Relaxed structures from a DFT study of a vacancy of O at the 180° domain wall on (010) in polar orthorhombic (Pca21) Hf0.5Zr0.5O2

They can include metastable forms and reference structures, such as a clean host or a free molecule. Learned potentials proposed many of the starting structures, and made any amorphous part.

The defect with the wall at one place (Hf28O111Zr28, charge +2), relaxed in r2SCAN+rVV10:
167
Lattice="5.0325 5.3034 0 -5.0325 5.3034 0 0.0008 0.0001 35.5588" pbc="T T T"
O -1.239 1.366 0.218
O -3.772 6.564 0.224
O 1.261 6.563 0.226
O -1.239 6.669 0.22
Hf 0.035 2.822 1.196
Zr -2.482 5.112 1.207
Zr 2.55 5.112 1.207
Hf 0.036 8.125 1.197
O 1.899 3.297 2.137
O 1.9 8.6 2.137
O -0.606 4.592 2.166
O -0.606 9.896 2.166
O -0.607 1.938 2.908
O -3.133 5.957 2.935
O 1.899 5.957 2.936
O -0.607 7.241 2.909
Hf 0.048 0.171 3.908
Hf 0.048 5.474 3.908
Zr -2.467 7.778 3.904
Zr 2.565 7.778 3.904
O -1.204 3.889 4.876
O -3.734 4.061 4.874
O 1.298 4.061 4.874
O -1.204 9.193 4.876
O 1.295 1.409 5.28
O -1.206 6.542 5.279
O 3.827 6.542 5.279
O 1.295 6.713 5.281
Hf 0.048 2.829 6.253
Zr -2.469 5.132 6.261
Zr 2.563 5.132 6.261
Hf 0.048 8.133 6.253
O -3.137 3.316 7.22
O 1.895 3.316 7.22
O -0.607 4.602 7.245
O -0.607 9.905 7.245
O -0.615 1.955 7.988
O -3.138 5.965 8.018
O 1.894 5.965 8.018
O -0.615 7.259 7.989
Hf 0.027 0.192 8.963
Hf 0.027 5.496 8.963
Zr -2.49 7.785 8.959
Zr 2.542 7.785 8.959
O 1.251 3.938 9.931
O -1.25 4.046 9.932
O 3.782 4.046 9.932
O 1.252 9.241 9.932
O 1.275 1.402 10.365
O -1.224 6.583 10.371
O 3.808 6.584 10.37
O 1.275 6.705 10.365
Hf -0.008 2.849 11.289
Zr -2.524 5.142 11.295
Zr 2.509 5.143 11.295
Hf -0.008 8.151 11.291
O -1.866 3.333 12.285
O 0.638 4.609 12.316
O -1.868 8.636 12.286
O 0.637 9.913 12.315
O 0.612 1.968 13.051
O -1.9 5.976 13.081
O 3.136 5.98 13.077
O 0.608 7.275 13.053
Hf -0.05 0.203 13.999
Hf -0.052 5.498 14.001
Zr -2.57 7.802 13.991
Zr 2.466 7.806 13.993
O 1.217 3.902 15.029
O -1.282 4.092 15.035
O 3.747 4.094 15.029
O 1.218 9.222 15.031
O 1.181 1.253 15.435
O -1.315 1.454 15.416
O 1.184 6.559 15.417
O -1.318 6.757 15.426
Zr 2.466 5.17 16.35
Hf -0.053 8.163 16.338
Hf -0.045 2.843 16.364
Zr -2.564 5.17 16.366
O -1.852 3.369 17.396
O 3.186 3.377 17.417
O 0.64 4.598 17.408
O 0.65 9.894 17.448
O 3.149 5.998 18.112
O 0.605 7.262 18.089
O 0.618 1.966 18.161
O -1.914 6.011 18.151
Hf -0.066 5.527 19.042
Zr 2.393 7.819 19.022
Hf -0.086 0.209 19.085
Zr -2.579 7.839 19.07
O 1.193 3.952 20.088
O -1.308 4.138 20.103
O 3.722 4.152 20.198
O 1.194 9.212 20.151
O -1.387 1.505 20.422
O 1.152 6.516 20.488
O -1.34 6.816 20.488
O 1.116 1.308 20.658
Hf -0.165 2.931 21.284
Zr -2.577 5.194 21.492
Zr 2.462 5.186 21.487
Hf -0.034 8.128 21.486
O -1.773 3.424 22.527
O 0.786 4.298 22.627
O -4.265 4.594 22.595
O -1.687 8.753 22.65
O 3.46 6.135 23.078
O 0.774 7.089 23.096
O -1.81 6.096 23.16
Hf -0.059 5.393 24.201
Zr 2.477 7.76 24.201
Hf 4.889 5.232 24.272
Zr -2.44 7.822 24.31
O 1.148 3.735 25.229
O -1.363 4.098 25.208
O -3.817 6.42 25.209
O 1.139 9.015 25.247
O 3.663 4.043 25.315
O 1.208 6.39 25.515
O -1.298 1.389 25.567
O -1.28 6.722 25.603
Hf -0.123 2.788 26.628
Zr -2.615 5.119 26.629
Zr 2.403 5.118 26.712
Hf -0.046 8.045 26.698
O -1.883 3.33 27.578
O 0.631 4.523 27.63
O -1.834 8.616 27.63
O 0.636 9.851 27.585
O 0.733 1.824 28.169
O -1.803 5.968 28.272
O 3.225 5.992 28.308
O 0.735 7.136 28.274
Hf -0.033 0.124 29.349
Zr -2.552 7.754 29.345
Hf -0.04 5.428 29.371
Zr 2.493 7.766 29.374
O 1.188 3.83 30.288
O -1.314 4.056 30.299
O 3.725 4.06 30.3
O 1.188 9.14 30.284
O -3.807 6.496 30.649
O -1.26 1.396 30.678
O 1.234 6.504 30.685
O -1.271 6.697 30.671
Hf -0.041 2.801 31.722
Zr -2.566 5.108 31.733
Zr 2.478 5.103 31.73
Hf -0.045 8.103 31.717
O -1.885 3.285 32.636
O -1.885 8.585 32.639
O 0.622 4.577 32.662
O 0.62 9.881 32.66
O 0.663 1.908 33.389
O -1.851 5.947 33.422
O 3.182 5.949 33.423
O 0.653 7.22 33.398
Hf 0.003 0.161 34.429
Hf 0.004 5.466 34.427
Zr -2.511 7.762 34.429
Zr 2.519 7.762 34.427
O -1.214 3.903 35.345
O -3.744 4.027 35.347
O 1.289 4.025 35.346
O -1.213 9.206 35.346

The defect with the wall at one place (Hf28O111Zr28, charge +2), relaxed in r2SCAN+rVV10:
167
Lattice="5.0325 5.3034 0 -5.0325 5.3034 0 0.0008 0.0001 35.5588" pbc="T T T"
O -1.213 1.403 0.214
O -3.746 6.585 0.219
O 1.287 6.584 0.221
O -1.213 6.706 0.215
Hf 0.071 2.85 1.138
Zr -2.447 5.144 1.145
Zr 2.586 5.143 1.145
Hf 0.071 8.152 1.141
O -3.103 3.334 2.136
O 1.928 3.334 2.135
O -0.576 4.61 2.165
O -0.575 9.914 2.164
O -0.55 1.969 2.901
O -3.074 5.981 2.927
O 1.961 5.977 2.931
O -0.546 7.276 2.902
Hf 0.112 0.204 3.848
Zr -2.404 7.807 3.842
Zr 2.632 7.803 3.84
Hf 0.114 5.499 3.85
O -1.155 3.904 4.878
O -3.685 4.095 4.879
O 1.343 4.093 4.884
O -1.157 9.223 4.881
O -1.12 1.254 5.285
O 1.376 1.456 5.265
O -1.123 6.56 5.266
O 1.38 6.758 5.275
Hf 0.107 2.844 6.214
Zr -2.404 5.171 6.199
Zr 2.625 5.17 6.216
Hf 0.115 8.164 6.187
O 1.913 3.37 7.245
O -3.125 3.378 7.267
O -0.579 4.599 7.257
O -0.589 9.895 7.298
O -0.544 7.263 7.938
O -0.557 1.966 8.01
O -3.087 5.999 7.961
O 1.975 6.012 8
Hf 0.148 0.21 8.934
Zr -2.392 2.537 8.919
Hf 0.128 5.528 8.891
Zr -2.332 7.821 8.871
O -1.131 3.953 9.938
O 1.369 4.138 9.952
O -3.661 4.152 10.048
O -1.133 9.213 10
O -1.091 6.517 10.338
O -3.584 6.809 10.271
O 1.401 6.817 10.338
O -1.054 1.308 10.508
Hf 0.226 2.931 11.133
Zr -2.4 5.188 11.336
Zr 2.639 5.194 11.342
Hf 0.095 8.129 11.334
O 1.834 3.426 12.377
O 4.326 4.593 12.445
O -0.725 4.298 12.477
O 1.747 8.755 12.501
O -3.4 6.137 12.926
O -0.713 7.088 12.944
O 1.873 6.097 13.009
Hf 0.123 5.393 14.05
Zr -2.414 7.762 14.05
Hf -4.824 5.232 14.12
Zr 2.504 7.824 14.158
O -1.083 3.736 15.078
O 1.428 4.099 15.058
O 3.88 6.42 15.057
O -1.074 9.015 15.096
O -3.598 4.044 15.165
O -1.144 6.391 15.364
O -3.671 6.693 15.416
O 1.344 6.723 15.451
Hf 0.188 2.789 16.478
Zr 2.68 5.12 16.477
Hf 0.111 8.045 16.547
Zr -2.338 5.118 16.561
O 1.948 3.331 17.428
O -0.572 9.852 17.434
O -3.133 3.314 17.479
O -0.566 4.524 17.479
O -0.668 1.825 18.018
O 1.867 5.969 18.121
O -0.67 7.137 18.123
O -3.161 5.993 18.157
Hf 0.098 0.125 19.198
Hf 0.104 5.428 19.221
Zr -2.428 7.766 19.223
Zr 2.617 7.754 19.194
O -1.124 3.83 20.138
O -3.66 4.061 20.149
O 1.378 4.057 20.149
O -1.123 9.141 20.134
O 1.325 1.396 20.527
O -1.17 6.505 20.534
O 3.871 6.496 20.498
O 1.336 6.698 20.52
Hf 0.105 2.802 21.571
Zr -2.413 5.103 21.579
Zr 2.631 5.108 21.582
Hf 0.11 8.104 21.566
O -3.083 3.282 22.488
O 1.95 3.286 22.486
O -0.557 4.578 22.511
O -0.555 9.881 22.509
O -0.598 1.908 23.238
O -0.588 7.221 23.247
O -3.117 5.95 23.272
O 1.916 5.948 23.272
Hf 0.062 0.162 24.278
Hf 0.061 5.466 24.276
Zr -2.454 7.762 24.276
Zr 2.575 7.762 24.278
O 1.279 3.903 25.194
O -1.223 4.026 25.195
O 3.809 4.027 25.196
O 1.278 9.207 25.195
O -1.196 1.261 25.632
O -1.197 6.564 25.634
O -3.73 6.67 25.626
O 1.303 6.67 25.628
Hf 0.029 2.823 26.605
Zr -2.486 5.113 26.616
Zr 2.546 5.113 26.615
Hf 0.028 8.126 26.606
O -1.835 3.297 27.546
O -1.836 8.601 27.546
O 0.67 4.593 27.574
O 0.67 9.896 27.574
O 0.671 1.938 28.317
O -1.835 5.958 28.344
O 3.197 5.958 28.344
O 0.671 7.242 28.317
Hf 0.016 0.171 29.316
Hf 0.016 5.475 29.316
Zr -2.501 7.778 29.313
Zr 2.531 7.779 29.313
O 1.268 3.89 30.284
O -1.235 4.061 30.282
O 3.798 4.061 30.282
O 1.268 9.194 30.284
O -1.231 1.41 30.689
O -3.763 6.543 30.687
O 1.27 6.543 30.687
O -1.231 6.713 30.689
Hf 0.016 2.83 31.661
Zr -2.5 5.133 31.669
Zr 2.533 5.133 31.669
Hf 0.016 8.133 31.661
O -1.832 3.317 32.628
O -1.832 8.62 32.628
O -4.362 4.603 32.653
O 0.67 4.603 32.653
O 0.679 1.956 33.396
O -1.831 5.966 33.426
O 3.202 5.966 33.426
O 0.678 7.26 33.397
Hf 0.036 0.193 34.371
Hf 0.036 5.497 34.371
Zr -2.479 7.786 34.367
Zr 2.553 7.786 34.367
O -1.188 3.939 35.34
O -3.719 4.048 35.341
O 1.314 4.047 35.34
O -1.189 9.242 35.34

The defect with the wall at one place (Hf28O111Zr28, charge +2), relaxed in r2SCAN+rVV10:
167
Lattice="5.0325 5.3034 0 -5.0325 5.3034 0 0.0008 0.0001 35.5588" pbc="T T T"
O -1.256 1.385 0.218
O -3.788 6.575 0.224
O 1.244 6.575 0.224
O -1.256 6.689 0.218
Hf 0.022 2.837 1.17
Zr -2.496 5.128 1.178
Zr 2.536 5.128 1.178
Hf 0.022 8.14 1.17
O 1.884 3.315 2.136
O 1.884 8.619 2.136
O -0.621 4.604 2.164
O -0.622 9.907 2.164
O -0.612 1.958 2.908
O -3.138 5.968 2.935
O 1.895 5.968 2.934
O -0.612 7.261 2.908
Hf 0.041 0.186 3.88
Hf 0.041 5.491 3.88
Zr -2.474 7.791 3.875
Zr 2.558 7.79 3.875
O -1.221 3.906 4.875
O -3.75 4.074 4.873
O 1.282 4.074 4.872
O -1.22 9.209 4.875
O 1.295 1.426 5.28
O -1.206 6.554 5.278
O 3.827 6.555 5.277
O 1.295 6.73 5.28
Hf 0.039 2.842 6.224
Zr -2.478 5.148 6.231
Zr 2.554 5.149 6.233
Hf 0.038 8.145 6.227
O -3.15 3.336 7.22
O 1.884 3.334 7.217
O -0.62 4.611 7.245
O -0.619 9.915 7.245
O -0.614 1.974 7.984
O -3.141 5.978 8.019
O 1.894 5.976 8.018
O -0.618 7.276 7.989
Hf 0.024 0.209 8.934
Hf 0.025 5.508 8.938
Zr -2.497 7.795 8.93
Zr 2.544 7.802 8.931
O 1.249 3.946 9.927
O -1.247 4.054 9.937
O 3.779 4.056 9.931
O 1.251 9.266 9.932
O -1.221 1.291 10.363
O 1.277 1.417 10.378
O -1.224 6.595 10.373
O 1.277 6.729 10.361
Hf -0.01 2.857 11.278
Zr -2.527 5.16 11.277
Zr 2.504 5.16 11.261
Hf -0.017 8.174 11.25
O -1.862 3.348 12.285
O 3.175 3.356 12.306
O 0.63 4.62 12.299
O 0.638 9.915 12.337
O 0.589 7.283 13.028
O 0.604 1.983 13.096
O -1.929 5.995 13.086
O 3.132 5.981 13.05
Zr 2.405 7.812 13.939
Hf -0.076 0.213 13.999
Hf -0.058 5.534 13.958
Zr -2.569 7.833 13.984
O 1.204 3.96 14.993
O -1.298 4.129 15.007
O 3.733 4.141 15.104
O 1.205 9.22 15.056
O -1.372 1.497 15.342
O 1.166 6.522 15.407
O -1.326 6.808 15.406
O 1.132 1.315 15.574
Hf -0.151 2.933 16.192
Zr -2.567 5.192 16.402
Zr 2.475 5.182 16.395
Hf -0.022 8.131 16.395
O -1.766 3.421 17.435
O 0.791 4.301 17.534
O -4.261 4.596 17.503
O -1.682 8.75 17.558
O 3.456 6.13 17.995
O 0.773 7.094 18.012
O -1.808 6.092 18.073
Hf -0.057 5.393 19.112
Zr 2.48 7.76 19.112
Hf 4.891 5.231 19.182
Zr -2.437 7.821 19.219
O 1.149 3.735 20.137
O -1.362 4.098 20.119
O -3.815 6.42 20.118
O 3.664 4.043 20.225
O 1.14 9.015 20.157
O 1.21 6.39 20.427
O -1.295 1.389 20.478
O -1.278 6.722 20.513
Hf -0.122 2.789 21.539
Zr -2.615 5.12 21.539
Zr 2.404 5.118 21.622
Hf -0.045 8.044 21.608
O -1.88 3.332 22.492
O 0.634 4.521 22.543
O -1.831 8.618 22.543
O 0.639 9.849 22.499
O 0.734 1.822 23.075
O -1.802 5.97 23.18
O 3.225 5.994 23.216
O 0.736 7.134 23.182
Hf -0.039 0.122 24.259
Hf -0.045 5.426 24.281
Zr -2.558 7.756 24.254
Zr 2.487 7.768 24.283
O 1.18 3.824 25.206
O -1.322 4.063 25.218
O 3.716 4.067 25.218
O 1.179 9.134 25.203
O -1.265 1.405 25.584
O -3.811 6.488 25.555
O 1.23 6.496 25.591
O -1.276 6.706 25.576
Hf -0.045 2.797 26.638
Zr -2.571 5.114 26.648
Zr 2.474 5.108 26.646
Hf -0.049 8.098 26.632
O -1.864 3.303 27.574
O 0.645 4.559 27.601
O -1.863 8.602 27.576
O 0.642 9.862 27.599
O 0.679 1.887 28.28
O -1.834 5.969 28.312
O 3.199 5.971 28.312
O 0.668 7.2 28.289
Hf -0.027 0.149 29.342
Hf -0.025 5.454 29.34
Zr -2.543 7.771 29.34
Zr 2.486 7.772 29.338
O 1.21 3.863 30.291
O -1.293 4.06 30.29
O 3.74 4.06 30.291
O 1.21 9.168 30.292
O -1.27 1.402 30.682
O -3.803 6.523 30.681
O 1.23 6.522 30.683
O -1.271 6.704 30.684
Hf -0.036 2.816 31.692
Zr -2.551 5.118 31.702
Zr 2.481 5.118 31.703
Hf -0.036 8.12 31.693
O -1.883 3.299 32.634
O -1.883 8.602 32.634
O 0.62 4.592 32.659
O 0.62 9.895 32.659
O 0.641 1.936 33.398
O -1.869 5.957 33.428
O 3.164 5.958 33.428
O 0.641 7.239 33.398
Hf -0.008 0.178 34.401
Hf -0.008 5.482 34.401
Zr -2.524 7.775 34.399
Zr 2.509 7.775 34.4
O -1.231 3.922 35.344
O -3.761 4.037 35.345
O 1.271 4.037 35.345
O -1.231 9.225 35.344

The defect with the wall at one place (Hf28O111Zr28, charge +2), relaxed in r2SCAN+rVV10:
167
Lattice="5.0325 5.3034 0 -5.0325 5.3034 0 0.0008 0.0001 35.5588" pbc="T T T"
O -1.261 1.388 0.217
O -3.794 6.579 0.224
O 1.239 6.579 0.224
O -1.261 6.691 0.217
Hf 0.015 2.84 1.17
Zr -2.503 5.133 1.179
Zr 2.53 5.133 1.178
Hf 0.015 8.143 1.17
O 1.873 3.321 2.139
O 1.873 8.625 2.139
O -0.632 4.606 2.167
O -0.632 9.91 2.167
O -0.623 1.962 2.907
O -3.148 5.974 2.934
O 1.885 5.973 2.934
O -0.623 7.265 2.906
Hf 0.032 0.192 3.88
Hf 0.033 5.495 3.879
Zr -2.483 7.797 3.875
Zr 2.55 7.797 3.875
O -1.232 3.907 4.882
O -3.761 4.086 4.881
O 1.271 4.086 4.881
O -1.231 9.21 4.882
O 1.285 1.441 5.277
O -1.216 6.553 5.275
O 3.817 6.554 5.276
O 1.284 6.745 5.276
Hf 0.024 2.845 6.229
Zr -2.494 5.16 6.236
Zr 2.539 5.16 6.237
Hf 0.022 8.148 6.23
O 1.839 3.359 7.245
O 1.837 8.664 7.246
O -0.667 4.6 7.272
O -0.664 9.905 7.272
O -0.649 1.967 7.973
O -3.178 6.004 7.999
O 1.856 6.002 7.997
O -0.655 7.268 7.969
Hf 0.027 0.207 8.938
Hf 0.024 5.509 8.937
Zr -2.492 7.812 8.932
Zr 2.547 7.82 8.932
O -1.248 3.923 9.974
O -3.772 4.11 9.969
O 1.258 4.099 9.962
O -1.241 9.225 9.968
O 1.293 1.453 10.373
O -1.21 6.57 10.36
O 3.824 6.568 10.364
O 1.289 6.765 10.352
Hf 0.025 2.859 11.302
Zr -2.491 5.178 11.307
Zr 2.537 5.167 11.282
Hf 0.024 8.166 11.281
O -3.181 3.378 12.311
O 1.872 3.356 12.313
O -0.641 4.632 12.327
O 4.38 4.629 12.357
O -0.617 1.998 13.088
O 1.856 6.016 13.058
O -0.635 7.317 13.066
O -3.15 6 13.161
Hf 0.017 0.198 14.017
Hf 0.012 5.557 13.986
Zr -2.497 7.826 14.018
Zr 2.495 7.787 13.98
O 1.231 4.004 14.978
O -1.274 4.081 14.981
O 1.238 9.254 15.047
O 3.768 4.054 15.077
O -1.221 6.611 15.449
O 3.784 6.59 15.406
O 1.279 6.694 15.445
O 1.266 1.481 15.595
Hf -0.116 2.944 16.186
Zr 2.531 5.143 16.388
Zr -2.532 5.178 16.402
Hf 0.016 8.132 16.394
O -1.798 3.359 17.397
O 0.741 4.337 17.5
O -4.311 4.646 17.466
O -1.732 8.698 17.506
O -1.833 6.042 18.117
O 3.368 6.061 18.07
O 0.71 7.139 18.073
Hf -0.04 5.399 19.127
Zr 2.485 7.742 19.126
Hf 4.909 5.24 19.202
Zr -2.412 7.797 19.219
O 1.179 3.749 20.115
O -1.336 4.069 20.111
O -3.81 6.447 20.147
O 3.696 4.016 20.214
O 1.164 9.038 20.153
O -1.277 1.37 20.498
O 1.227 6.407 20.454
O -1.262 6.697 20.531
Hf -0.088 2.783 21.527
Zr -2.587 5.103 21.544
Zr 2.431 5.106 21.618
Hf -0.022 8.04 21.605
O -1.862 3.318 22.485
O 0.648 4.52 22.532
O -1.82 8.604 22.534
O 0.653 9.847 22.496
O 0.737 1.823 23.085
O -1.798 5.956 23.19
O 3.226 5.979 23.224
O 0.735 7.139 23.195
Hf -0.024 0.119 24.26
Hf -0.03 5.42 24.28
Zr -2.544 7.75 24.255
Zr 2.501 7.763 24.283
O 1.194 3.822 25.204
O -1.308 4.056 25.216
O 3.731 4.059 25.215
O 1.194 9.132 25.202
O -1.252 1.399 25.585
O -3.798 6.487 25.557
O 1.243 6.493 25.593
O -1.262 6.698 25.578
Hf -0.034 2.794 26.636
Zr -2.558 5.109 26.647
Zr 2.486 5.104 26.644
Hf -0.037 8.095 26.63
O -1.855 3.299 27.572
O 0.653 4.557 27.599
O -1.854 8.598 27.574
O 0.65 9.861 27.597
O 0.684 1.886 28.28
O -1.829 5.966 28.312
O 3.204 5.968 28.312
O 0.674 7.198 28.29
Hf -0.021 0.148 29.34
Hf -0.02 5.452 29.339
Zr -2.538 7.77 29.339
Zr 2.491 7.771 29.337
O 1.214 3.862 30.291
O -1.289 4.059 30.289
O 3.744 4.059 30.29
O 1.214 9.167 30.291
O -1.267 1.401 30.681
O -3.8 6.523 30.681
O 1.233 6.522 30.683
O -1.267 6.703 30.683
Hf -0.035 2.817 31.69
Zr -2.549 5.119 31.701
Zr 2.483 5.118 31.702
Hf -0.034 8.12 31.691
O -1.882 3.3 32.633
O -1.882 8.603 32.634
O 0.621 4.593 32.658
O 0.62 9.897 32.659
O 0.639 1.937 33.397
O -1.871 5.959 33.427
O 3.162 5.959 33.427
O 0.639 7.241 33.398
Hf -0.012 0.18 34.4
Hf -0.012 5.484 34.4
Zr -2.527 7.777 34.398
Zr 2.505 7.778 34.399
O -1.236 3.925 35.345
O -3.766 4.04 35.346
O 1.266 4.04 35.346
O -1.236 9.229 35.345

The defect with the wall at one place (Hf28O111Zr28, charge +2), relaxed in r2SCAN+rVV10:
167
Lattice="5.0325 5.3034 0 -5.0325 5.3034 0 0.0008 0.0001 35.5588" pbc="T T T"
O -1.196 1.382 0.214
O -3.729 6.572 0.22
O 1.304 6.572 0.22
O -1.196 6.685 0.214
Hf 0.082 2.834 1.166
Zr -2.436 5.126 1.174
Zr 2.597 5.126 1.174
Hf 0.082 8.137 1.165
O -3.091 3.315 2.135
O 1.942 3.315 2.135
O -0.563 4.6 2.163
O -0.563 9.903 2.163
O -0.551 1.954 2.902
O -3.076 5.968 2.929
O 1.957 5.968 2.929
O -0.55 7.258 2.902
Hf 0.108 0.184 3.875
Hf 0.108 5.488 3.875
Zr -2.407 7.791 3.87
Zr 2.625 7.791 3.871
O -1.154 3.899 4.878
O -3.683 4.08 4.877
O 1.349 4.08 4.877
O -1.154 9.203 4.879
O -1.138 1.243 5.27
O 1.363 1.435 5.271
O -1.138 6.546 5.27
O 1.363 6.738 5.272
Hf 0.103 2.838 6.224
Zr -2.413 5.154 6.232
Zr 2.619 5.153 6.232
Hf 0.103 8.141 6.226
O -3.115 3.354 7.244
O 1.916 3.354 7.243
O -0.586 4.592 7.271
O -0.585 9.896 7.27
O -0.569 1.954 7.963
O -3.092 5.998 7.99
O 1.943 5.995 7.993
O -0.566 7.259 7.964
Hf 0.116 0.201 8.931
Hf 0.118 5.497 8.933
Zr -2.398 7.813 8.927
Zr 2.637 7.81 8.925
O -1.149 3.902 9.969
O -3.68 4.105 9.969
O 1.35 4.102 9.974
O -1.151 9.22 9.97
O 1.384 1.462 10.347
O -1.114 6.56 10.35
O -1.112 1.253 10.365
O 1.387 6.765 10.355
Hf 0.114 2.848 11.3
Zr -2.397 5.175 11.289
Zr 2.631 5.174 11.301
Hf 0.122 8.167 11.275
O -3.113 3.378 12.346
O 1.925 3.371 12.331
O -0.566 4.611 12.339
O -0.58 9.903 12.378
O -0.544 7.276 13.035
O -0.554 1.976 13.094
O -3.083 6.004 13.055
O 1.972 6.017 13.084
Hf 0.136 0.216 14.019
Zr -2.399 2.534 14.007
Hf 0.122 5.54 13.98
Zr -2.342 7.822 13.965
O -1.139 3.973 15.005
O 1.367 4.134 15.018
O -3.671 4.136 15.101
O -1.14 9.231 15.081
O -3.597 6.788 15.375
O 1.391 6.798 15.433
O -1.095 6.542 15.451
O -1.072 1.332 15.576
Hf 0.221 2.952 16.205
Zr -2.411 5.174 16.4
Zr 2.639 5.198 16.429
Hf 0.094 8.142 16.411
O 1.906 3.38 17.405
O -3.184 3.398 17.488
O -0.647 4.368 17.51
O 4.403 4.662 17.489
O 1.887 6.039 18.142
O -3.32 6.082 18.085
O -0.647 7.182 18.111
Zr -2.484 7.752 19.149
Hf -4.902 5.281 19.239
Hf 0.032 5.44 19.167
Zr 2.417 7.812 19.22
O -1.114 1.371 20.114
O 1.21 3.845 20.076
O -1.305 4.051 20.103
O 3.751 4.013 20.169
O 1.203 9.14 20.195
O -1.201 6.556 20.518
O -3.717 6.593 20.552
O 1.297 6.622 20.565
Hf 0.004 2.77 21.517
Zr 2.474 5.06 21.55
Zr -2.485 5.109 21.59
Hf -0.043 8.058 21.618
O -1.83 3.243 22.44
O 0.673 4.534 22.482
O -1.867 8.564 22.497
O 0.68 9.833 22.523
O 3.265 5.969 23.133
O 0.699 1.885 23.197
O 0.69 7.168 23.24
O -1.787 5.94 23.251
Hf 0.014 0.133 24.256
Hf 0.017 5.421 24.29
Zr -2.518 7.747 24.289
Zr 2.526 7.761 24.257
O 1.235 3.834 25.209
O -1.267 4.039 25.201
O 3.766 4.05 25.193
O 1.243 9.136 25.208
O -1.229 1.388 25.561
O -3.758 6.49 25.59
O 1.288 6.488 25.59
O -1.218 6.68 25.603
Hf 0 2.784 26.632
Zr -2.509 5.098 26.644
Zr 2.529 5.099 26.643
Hf 0.012 8.093 26.629
O -1.815 3.288 27.567
O 0.69 4.55 27.593
O -1.812 8.592 27.564
O 0.691 9.856 27.596
O 0.719 1.889 28.286
O -1.792 5.955 28.32
O 3.251 5.962 28.309
O 0.719 7.192 28.285
Hf 0.029 0.144 29.34
Hf 0.027 5.446 29.337
Zr -2.49 7.763 29.335
Zr 2.54 7.763 29.338
O 1.266 3.858 30.287
O -1.237 4.05 30.286
O 3.795 4.052 30.285
O 1.266 9.162 30.289
O -1.216 1.394 30.681
O -3.747 6.518 30.681
O 1.285 6.516 30.678
O -1.215 6.698 30.682
Hf 0.021 2.811 31.688
Zr -2.494 5.113 31.699
Zr 2.537 5.112 31.699
Hf 0.02 8.114 31.688
O -1.826 3.295 32.631
O -1.826 8.598 32.63
O 0.677 4.587 32.655
O 0.677 9.891 32.655
O 0.698 1.932 33.395
O -1.811 5.953 33.425
O 3.221 5.953 33.424
O 0.699 7.235 33.394
Hf 0.05 0.174 34.397
Hf 0.05 5.478 34.398
Zr -2.465 7.771 34.396
Zr 2.568 7.771 34.396
O -1.172 3.918 35.341
O -3.702 4.034 35.342
O 1.331 4.034 35.342
O -1.172 9.222 35.341
